Relaxed structures from a DFT study of Rh(CH2CHCH2) adsorbed on Si-terminated MnP-type RhSi(011) (axes b < a < c)

They can include metastable forms and reference structures, such as a clean host or a free molecule. Learned potentials proposed many of the starting structures, and made any amorphous part.

A slab (C3H5Rh49Si48), relaxed in rev-vdW-DF2 with the first 48 atoms held:
105
Lattice="13.2151 0 0 -5.5688 11.9845 0 0 0 25" pbc="T T F"
Si 12.645 1.027 6
Si 5.431 1.414 6
Si 7.949 4.023 6
Si 0.735 4.41 6
Si 3.253 7.019 6
Si 9.255 7.406 6
Si -1.443 10.016 6
Si 4.559 10.403 6
Rh 10.353 0.718 6.726
Rh 1.421 2.201 6.726
Rh 5.657 3.714 6.726
Rh 9.94 5.197 6.726
Rh 0.961 6.71 6.726
Rh 5.244 8.194 6.726
Rh -3.735 9.707 6.726
Rh 0.548 11.19 6.726
Rh 3.475 0.243 6.992
Rh 7.711 1.756 6.992
Rh -1.221 3.239 6.992
Rh 3.015 4.752 6.992
Rh 7.298 6.235 6.992
Rh -1.681 7.748 6.992
Rh 2.602 9.231 6.992
Rh 6.838 10.744 6.992
Si 3.701 2.543 7.718
Si 9.702 2.93 7.718
Si -0.995 5.539 7.718
Si 5.006 5.926 7.718
Si 7.524 8.535 7.718
Si 0.31 8.922 7.718
Si 2.828 11.531 7.718
Si -4.386 11.918 7.718
Si 0.161 2.173 8.795
Si 6.162 2.559 8.795
Si 8.68 5.169 8.795
Si 1.466 5.556 8.795
Si 3.984 8.165 8.795
Si -3.23 8.552 8.795
Si -0.712 11.161 8.795
Si 5.289 11.548 8.795
Rh 6.848 0.35 9.521
Rh 11.084 1.863 9.521
Rh 2.152 3.346 9.521
Rh 6.388 4.859 9.521
Rh -2.544 6.343 9.521
Rh 1.692 7.856 9.521
Rh 5.975 9.339 9.521
Rh -3.004 10.852 9.521
Rh 4.223 1.394 9.733
Rh 8.444 2.917 9.733
Rh -0.472 4.392 9.737
Rh 3.755 5.929 9.742
Rh 8.049 7.39 9.728
Rh -0.951 8.912 9.731
Rh 3.346 10.374 9.733
Rh 7.569 11.908 9.734
Si 9.132 0.699 10.499
Si 1.933 1.081 10.485
Si 4.434 3.704 10.477
Si 10.448 4.078 10.485
Si -0.272 6.703 10.481
Si 5.774 7.078 10.496
Si 8.255 9.698 10.497
Si 1.054 10.07 10.493
Si 2.288 6.782 11.641
Si 4.75 9.47 11.601
Si 5.623 0.469 11.667
Si 11.709 0.816 11.658
Si 0.923 3.466 11.664
Si 7.015 3.803 11.665
Si 9.44 6.46 11.659
Si -2.373 9.798 11.672
Rh 6.843 10.601 12.248
Rh 3.321 0.173 12.273
Rh 7.719 1.587 12.263
Rh -1.376 3.177 12.272
Rh 3.014 4.568 12.252
Rh 7.138 6.175 12.276
Rh -1.674 7.584 12.262
Rh 2.449 9.146 12.307
Rh 0.725 1.183 12.501
Rh 5.027 2.649 12.498
Rh 9.238 4.173 12.507
Rh 0.321 5.644 12.505
Rh 4.479 7.133 12.453
Rh 8.85 8.624 12.503
Rh -0.14 10.166 12.52
Rh 4.157 11.669 12.582
Si 2.722 2.35 13.045
Si -1.984 5.354 13.049
Si -4.164 10.937 13.047
Si 9.946 1.972 13.071
Si 5.243 4.961 13.052
Si 0.543 7.944 13.064
Si 1.855 11.347 13.066
Si 6.611 8.302 13.205
Rh 4.84 9.38 14.051
C 5.163 10.639 15.797
C 4.063 8.465 15.861
H 3.058 8.893 15.925
H 4.229 11.202 15.879
H 6.074 11.236 15.851
H 4.118 7.382 15.979
C 5.197 9.267 16.161
H 6.141 8.797 16.449

A slab (C3H5Rh49Si48), relaxed in rev-vdW-DF2 with the first 48 atoms held:
105
Lattice="13.2151 0 0 -5.5688 11.9845 0 0 0 25" pbc="T T F"
Si 12.645 1.027 6
Si 5.431 1.414 6
Si 7.949 4.023 6
Si 0.735 4.41 6
Si 3.253 7.019 6
Si 9.255 7.406 6
Si -1.443 10.016 6
Si 4.559 10.403 6
Rh 10.353 0.718 6.726
Rh 1.421 2.201 6.726
Rh 5.657 3.714 6.726
Rh 9.94 5.197 6.726
Rh 0.961 6.71 6.726
Rh 5.244 8.194 6.726
Rh -3.735 9.707 6.726
Rh 0.548 11.19 6.726
Rh 3.475 0.243 6.992
Rh 7.711 1.756 6.992
Rh -1.221 3.239 6.992
Rh 3.015 4.752 6.992
Rh 7.298 6.235 6.992
Rh -1.681 7.748 6.992
Rh 2.602 9.231 6.992
Rh 6.838 10.744 6.992
Si 3.701 2.543 7.718
Si 9.702 2.93 7.718
Si -0.995 5.539 7.718
Si 5.006 5.926 7.718
Si 7.524 8.535 7.718
Si 0.31 8.922 7.718
Si 2.828 11.531 7.718
Si -4.386 11.918 7.718
Si 0.161 2.173 8.795
Si 6.162 2.559 8.795
Si 8.68 5.169 8.795
Si 1.466 5.556 8.795
Si 3.984 8.165 8.795
Si -3.23 8.552 8.795
Si -0.712 11.161 8.795
Si 5.289 11.548 8.795
Rh 6.848 0.35 9.521
Rh 11.084 1.863 9.521
Rh 2.152 3.346 9.521
Rh 6.388 4.859 9.521
Rh -2.544 6.343 9.521
Rh 1.692 7.856 9.521
Rh 5.975 9.339 9.521
Rh -3.004 10.852 9.521
Rh 4.223 1.393 9.732
Rh 8.442 2.923 9.73
Rh -0.473 4.392 9.737
Rh 3.745 5.923 9.694
Rh 8.04 7.385 9.741
Rh -0.95 8.913 9.734
Rh 3.351 10.382 9.738
Rh 7.575 11.914 9.741
Si 4.447 3.712 10.433
Si 9.126 0.71 10.475
Si 1.931 1.09 10.505
Si 10.447 4.08 10.484
Si -0.271 6.699 10.484
Si 5.746 7.063 10.501
Si 8.25 9.696 10.483
Si 1.059 10.066 10.485
Si 2.311 6.799 11.633
Si 5.605 0.448 11.651
Si 11.715 0.797 11.67
Si 0.925 3.44 11.679
Si 6.977 3.798 11.681
Si 9.426 6.455 11.668
Si 4.742 9.437 11.668
Si -2.384 9.786 11.668
Rh 2.979 4.579 12.103
Rh 7.704 1.582 12.246
Rh 3.301 0.168 12.272
Rh -1.383 3.167 12.27
Rh 7.125 6.146 12.297
Rh -1.684 7.572 12.264
Rh 2.443 9.157 12.279
Rh 6.834 10.563 12.266
Rh 4.981 2.613 12.433
Rh 0.723 1.185 12.535
Rh 9.225 4.163 12.501
Rh 0.323 5.638 12.508
Rh 4.527 7.138 12.519
Rh 8.834 8.631 12.504
Rh -0.156 10.154 12.507
Rh 4.142 11.627 12.491
Si 9.931 1.949 13.032
Si -1.986 5.34 13.04
Si 0.546 7.939 13.045
Si -4.155 10.938 13.05
Si 1.84 11.338 13.039
Si 6.528 8.323 13.059
Si 2.73 2.344 13.195
Si 5.234 4.92 13.165
Rh 3.67 4.063 14.627
H 5.112 2.16 16.186
C 4.242 2.809 16.298
H 3.305 2.3 16.548
C 3.291 5.035 16.503
C 4.417 4.176 16.625
H 3.418 6.117 16.568
H 5.422 4.595 16.714
H 2.289 4.664 16.747

A slab (C3H5Rh49Si48), relaxed in rev-vdW-DF2 with the first 48 atoms held:
105
Lattice="13.2151 0 0 -5.5688 11.9845 0 0 0 25" pbc="T T F"
Si 12.645 1.027 6
Si 5.431 1.414 6
Si 7.949 4.023 6
Si 0.735 4.41 6
Si 3.253 7.019 6
Si 9.255 7.406 6
Si -1.443 10.016 6
Si 4.559 10.403 6
Rh 10.353 0.718 6.726
Rh 1.421 2.201 6.726
Rh 5.657 3.714 6.726
Rh 9.94 5.197 6.726
Rh 0.961 6.71 6.726
Rh 5.244 8.194 6.726
Rh -3.735 9.707 6.726
Rh 0.548 11.19 6.726
Rh 3.475 0.243 6.992
Rh 7.711 1.756 6.992
Rh -1.221 3.239 6.992
Rh 3.015 4.752 6.992
Rh 7.298 6.235 6.992
Rh -1.681 7.748 6.992
Rh 2.602 9.231 6.992
Rh 6.838 10.744 6.992
Si 3.701 2.543 7.718
Si 9.702 2.93 7.718
Si -0.995 5.539 7.718
Si 5.006 5.926 7.718
Si 7.524 8.535 7.718
Si 0.31 8.922 7.718
Si 2.828 11.531 7.718
Si -4.386 11.918 7.718
Si 0.161 2.173 8.795
Si 6.162 2.559 8.795
Si 8.68 5.169 8.795
Si 1.466 5.556 8.795
Si 3.984 8.165 8.795
Si -3.23 8.552 8.795
Si -0.712 11.161 8.795
Si 5.289 11.548 8.795
Rh 6.848 0.35 9.521
Rh 11.084 1.863 9.521
Rh 2.152 3.346 9.521
Rh 6.388 4.859 9.521
Rh -2.544 6.343 9.521
Rh 1.692 7.856 9.521
Rh 5.975 9.339 9.521
Rh -3.004 10.852 9.521
Rh 4.223 1.396 9.737
Rh 8.453 2.933 9.742
Rh -0.47 4.396 9.731
Rh 3.745 5.916 9.731
Rh 8.043 7.379 9.733
Rh -0.95 8.911 9.738
Rh 3.351 10.383 9.734
Rh 7.571 11.907 9.733
Si 9.13 0.708 10.477
Si 1.93 1.081 10.486
Si 4.424 3.707 10.482
Si 10.47 4.082 10.501
Si -0.268 6.704 10.503
Si 5.749 7.076 10.492
Si 8.258 9.69 10.497
Si 1.062 10.069 10.485
Si 6.985 3.784 11.638
Si 9.446 6.469 11.593
Si 5.619 0.47 11.663
Si 11.71 0.805 11.665
Si 0.924 3.463 11.656
Si 2.324 6.805 11.672
Si 4.751 9.458 11.669
Si -2.375 9.803 11.657
Rh 3.32 0.181 12.273
Rh 7.712 1.573 12.252
Rh -1.38 3.176 12.277
Rh 3.023 4.589 12.264
Rh 7.141 6.147 12.3
Rh -1.683 7.601 12.263
Rh 2.448 9.162 12.275
Rh 6.846 10.576 12.263
Rh 0.719 1.177 12.508
Rh 5.018 2.648 12.505
Rh 9.174 4.141 12.458
Rh 0.335 5.626 12.502
Rh 4.556 7.171 12.521
Rh -0.148 10.171 12.5
Rh 4.154 11.638 12.499
Rh 8.859 8.682 12.578
Si 2.714 2.359 13.049
Si 1.849 11.338 13.046
Si 9.939 1.964 13.053
Si 5.24 4.949 13.066
Si 0.531 7.941 13.052
Si 6.554 8.351 13.064
Si -4.141 10.963 13.073
Si -1.873 5.279 13.254
Rh 9.538 6.383 14.007
C -3.027 7.478 15.809
H -3.026 8.569 15.776
H 7.918 4.904 15.872
C 8.895 5.39 15.863
C 8.971 6.794 16.037
H 9.742 4.753 16.129
H -2.071 7.012 16.058
H 8.042 7.372 16.086

A slab (C3H5Rh49Si48), relaxed in rev-vdW-DF2 with the first 48 atoms held:
105
Lattice="13.2151 0 0 -5.5688 11.9845 0 0 0 25" pbc="T T F"
Si 12.645 1.027 6
Si 5.431 1.414 6
Si 7.949 4.023 6
Si 0.735 4.41 6
Si 3.253 7.019 6
Si 9.255 7.406 6
Si -1.443 10.016 6
Si 4.559 10.403 6
Rh 10.353 0.718 6.726
Rh 1.421 2.201 6.726
Rh 5.657 3.714 6.726
Rh 9.94 5.197 6.726
Rh 0.961 6.71 6.726
Rh 5.244 8.194 6.726
Rh -3.735 9.707 6.726
Rh 0.548 11.19 6.726
Rh 3.475 0.243 6.992
Rh 7.711 1.756 6.992
Rh -1.221 3.239 6.992
Rh 3.015 4.752 6.992
Rh 7.298 6.235 6.992
Rh -1.681 7.748 6.992
Rh 2.602 9.231 6.992
Rh 6.838 10.744 6.992
Si 3.701 2.543 7.718
Si 9.702 2.93 7.718
Si -0.995 5.539 7.718
Si 5.006 5.926 7.718
Si 7.524 8.535 7.718
Si 0.31 8.922 7.718
Si 2.828 11.531 7.718
Si -4.386 11.918 7.718
Si 0.161 2.173 8.795
Si 6.162 2.559 8.795
Si 8.68 5.169 8.795
Si 1.466 5.556 8.795
Si 3.984 8.165 8.795
Si -3.23 8.552 8.795
Si -0.712 11.161 8.795
Si 5.289 11.548 8.795
Rh 6.848 0.35 9.521
Rh 11.084 1.863 9.521
Rh 2.152 3.346 9.521
Rh 6.388 4.859 9.521
Rh -2.544 6.343 9.521
Rh 1.692 7.856 9.521
Rh 5.975 9.339 9.521
Rh -3.004 10.852 9.521
Rh 4.231 1.4 9.701
Rh 8.44 2.919 9.735
Rh -0.469 4.393 9.732
Rh 3.744 5.909 9.742
Rh 8.047 7.392 9.738
Rh -0.95 8.914 9.737
Rh 3.351 10.385 9.736
Rh 7.565 11.908 9.729
Si 1.931 1.098 10.431
Si 9.119 0.709 10.485
Si 4.419 3.698 10.496
Si 10.45 4.08 10.476
Si -0.267 6.702 10.482
Si 5.753 7.074 10.483
Si 8.259 9.698 10.502
Si 1.055 10.069 10.485
Si 5.622 0.47 11.636
Si 11.696 0.776 11.651
Si 0.939 3.435 11.68
Si 7.001 3.784 11.668
Si 9.436 6.462 11.665
Si 2.317 6.774 11.67
Si 4.744 9.452 11.668
Si -2.411 9.779 11.68
Rh 3.327 0.137 12.115
Rh -1.376 3.157 12.246
Rh 7.71 1.581 12.274
Rh 3.003 4.556 12.298
Rh 7.135 6.155 12.266
Rh -1.68 7.572 12.268
Rh 2.44 9.155 12.263
Rh 6.844 10.55 12.263
Rh 0.712 1.128 12.431
Rh 4.997 2.621 12.51
Rh 9.237 4.163 12.495
Rh 0.321 5.628 12.497
Rh 4.54 7.155 12.503
Rh 8.844 8.633 12.53
Rh -0.161 10.162 12.509
Rh 4.141 11.628 12.507
Si 9.942 1.952 13.038
Si -1.981 5.335 13.034
Si 0.544 7.942 13.039
Si 1.835 11.333 13.043
Si 5.234 4.933 13.05
Si 6.534 8.334 13.058
Si 2.681 2.32 13.167
Si -4.152 10.936 13.203
Rh 2.48 0.409 14.636
C 1.45 1.274 16.345
H 0.383 1.486 16.263
H -1.95 10.617 16.534
C -2.296 11.651 16.485
H 2.085 2.135 16.578
C -3.679 11.947 16.64
H 4.025 0.425 16.728
H -4.406 11.136 16.733

A slab (C3H5Rh49Si48), relaxed in rev-vdW-DF2 with the first 48 atoms held:
105
Lattice="13.2151 0 0 -5.5688 11.9845 0 0 0 25" pbc="T T F"
Si 12.645 1.027 6
Si 5.431 1.414 6
Si 7.949 4.023 6
Si 0.735 4.41 6
Si 3.253 7.019 6
Si 9.255 7.406 6
Si -1.443 10.016 6
Si 4.559 10.403 6
Rh 10.353 0.718 6.726
Rh 1.421 2.201 6.726
Rh 5.657 3.714 6.726
Rh 9.94 5.197 6.726
Rh 0.961 6.71 6.726
Rh 5.244 8.194 6.726
Rh -3.735 9.707 6.726
Rh 0.548 11.19 6.726
Rh 3.475 0.243 6.992
Rh 7.711 1.756 6.992
Rh -1.221 3.239 6.992
Rh 3.015 4.752 6.992
Rh 7.298 6.235 6.992
Rh -1.681 7.748 6.992
Rh 2.602 9.231 6.992
Rh 6.838 10.744 6.992
Si 3.701 2.543 7.718
Si 9.702 2.93 7.718
Si -0.995 5.539 7.718
Si 5.006 5.926 7.718
Si 7.524 8.535 7.718
Si 0.31 8.922 7.718
Si 2.828 11.531 7.718
Si -4.386 11.918 7.718
Si 0.161 2.173 8.795
Si 6.162 2.559 8.795
Si 8.68 5.169 8.795
Si 1.466 5.556 8.795
Si 3.984 8.165 8.795
Si -3.23 8.552 8.795
Si -0.712 11.161 8.795
Si 5.289 11.548 8.795
Rh 6.848 0.35 9.521
Rh 11.084 1.863 9.521
Rh 2.152 3.346 9.521
Rh 6.388 4.859 9.521
Rh -2.544 6.343 9.521
Rh 1.692 7.856 9.521
Rh 5.975 9.339 9.521
Rh -3.004 10.852 9.521
Rh 4.226 1.4 9.731
Rh 8.441 2.92 9.731
Rh -0.476 4.383 9.733
Rh 3.745 5.914 9.739
Rh 8.047 7.387 9.734
Rh -0.948 8.91 9.733
Rh 3.351 10.385 9.737
Rh 7.58 11.922 9.742
Si 9.12 0.711 10.482
Si 1.951 1.086 10.501
Si 4.427 3.708 10.503
Si 10.444 4.079 10.492
Si -0.261 6.694 10.497
Si 5.758 7.072 10.485
Si 8.257 9.696 10.477
Si 1.057 10.07 10.486
Si 11.681 0.787 11.637
Si 0.927 3.473 11.593
Si 5.619 0.466 11.656
Si 7.019 3.808 11.672
Si 9.446 6.462 11.669
Si 2.32 6.806 11.657
Si 4.746 9.458 11.663
Si -2.378 9.793 11.665
Rh 3.316 0.18 12.278
Rh 7.718 1.592 12.263
Rh -1.38 3.15 12.299
Rh 3.012 4.604 12.265
Rh 7.143 6.165 12.275
Rh -1.674 7.58 12.263
Rh 2.447 9.169 12.273
Rh 6.839 10.56 12.252
Rh 0.655 1.144 12.456
Rh 5.03 2.63 12.502
Rh 9.251 4.174 12.521
Rh 4.548 7.175 12.499
Rh 8.85 8.641 12.499
Rh -0.154 10.165 12.507
Rh 4.145 11.636 12.505
Rh 0.338 5.685 12.578
Si 6.545 8.342 13.045
Si 1.84 11.347 13.049
Si 9.935 1.952 13.066
Si 5.226 4.944 13.052
Si -1.966 5.354 13.064
Si 0.554 7.966 13.073
Si -4.149 10.952 13.053
Si 2.822 2.284 13.255
Rh 1.013 3.383 14.007
C 1.634 4.481 15.816
H 1.614 5.572 15.787
H -0.587 1.864 15.857
C 0.381 2.368 15.856
C 0.429 3.773 16.036
H 1.238 1.746 16.125
H 2.598 4.034 16.071
H -0.511 4.332 16.081
